Relaxed crystal structures

PrAlO3 (Pm-3m), no spin, relaxed in PBE:
{"group": "Pm-3m", "cell": {"a": 3.794}, "sites": [["Pr", "1b", 0.5, 0.5, 0.5], ["Al", "1a", 0, 0, 0], ["O", "3d", 0.5, 0, 0]]}

CePrAl2O6 (R32), relaxed in PBE:
{"group": "R32", "cell": {"a": 5.395, "c": 13.104}, "sites": [["Ce", "3a", 0, 0, 0], ["Pr", "3b", 0, 0, 0.5], ["Al", "6c", 0, 0, 0.2498], ["O", "9d", 0.5464, 0, 0], ["O", "9e", 0.4539, 0, 0.5]]}

CeYAl2O6 (Pmc21), relaxed in PBE:
{"group": "Pmc2_1", "cell": {"a": 7.57, "b": 5.292, "c": 5.376}, "sites": [["Ce", "2a", 0, 0.7421, 0.025], ["Y", "2b", 0.5, 0.7589, 0.9509], ["Al", "4c", 0.2562, 0.2523, -0.0027], ["O", "2a", 0, 0.8105, 0.4913], ["O", "2b", 0.5, 0.6682, 0.521], ["O", "4c", 0.2206, 0.4633, 0.2859], ["O", "4c", 0.2961, 0.0347, 0.7142]]}

CeSmAl2O6 (Pmc21), relaxed in PBE:
{"group": "Pmc2_1", "cell": {"a": 7.591, "b": 5.344, "c": 5.366}, "sites": [["Ce", "2a", 0, 0.7444, 0.019], ["Sm", "2b", 0.5, 0.7563, 0.9719], ["Al", "4c", 0.253, 0.2509, 0.0009], ["O", "2a", 0, 0.8085, 0.496], ["O", "2b", 0.5, 0.6825, 0.5138], ["O", "4c", 0.2207, 0.4745, 0.278], ["O", "4c", 0.2876, 0.0238, 0.7279]]}

CeGdAl2O6 (Pmc21), relaxed in PBE:
{"group": "Pmc2_1", "cell": {"a": 7.582, "b": 5.327, "c": 5.369}, "sites": [["Ce", "2a", 0, 0.7442, 0.0216], ["Gd", "2b", 0.5, 0.7573, 0.9647], ["Al", "4c", 0.2541, 0.2512, -0.0007], ["O", "2a", 0, 0.8104, 0.4933], ["O", "2b", 0.5, 0.678, 0.5158], ["O", "4c", 0.2189, 0.4701, 0.2807], ["O", "4c", 0.2889, 0.0289, 0.7214]]}

NaCeTi2O6 (Pmc21), relaxed in PBE:
{"group": "Pmc2_1", "cell": {"a": 7.784, "b": 5.449, "c": 5.495}, "sites": [["Ce", "2a", 0, 0.7446, 0.022], ["Na", "2b", 0.5, 0.7528, 0.9691], ["Ti", "4c", 0.2625, 0.2444, -0.0116], ["O", "2a", 0, 0.824, 0.4684], ["O", "2b", 0.5, 0.684, 0.499], ["O", "4c", 0.1995, 0.4693, 0.2611], ["O", "4c", 0.2727, 0.0391, 0.6933]]}
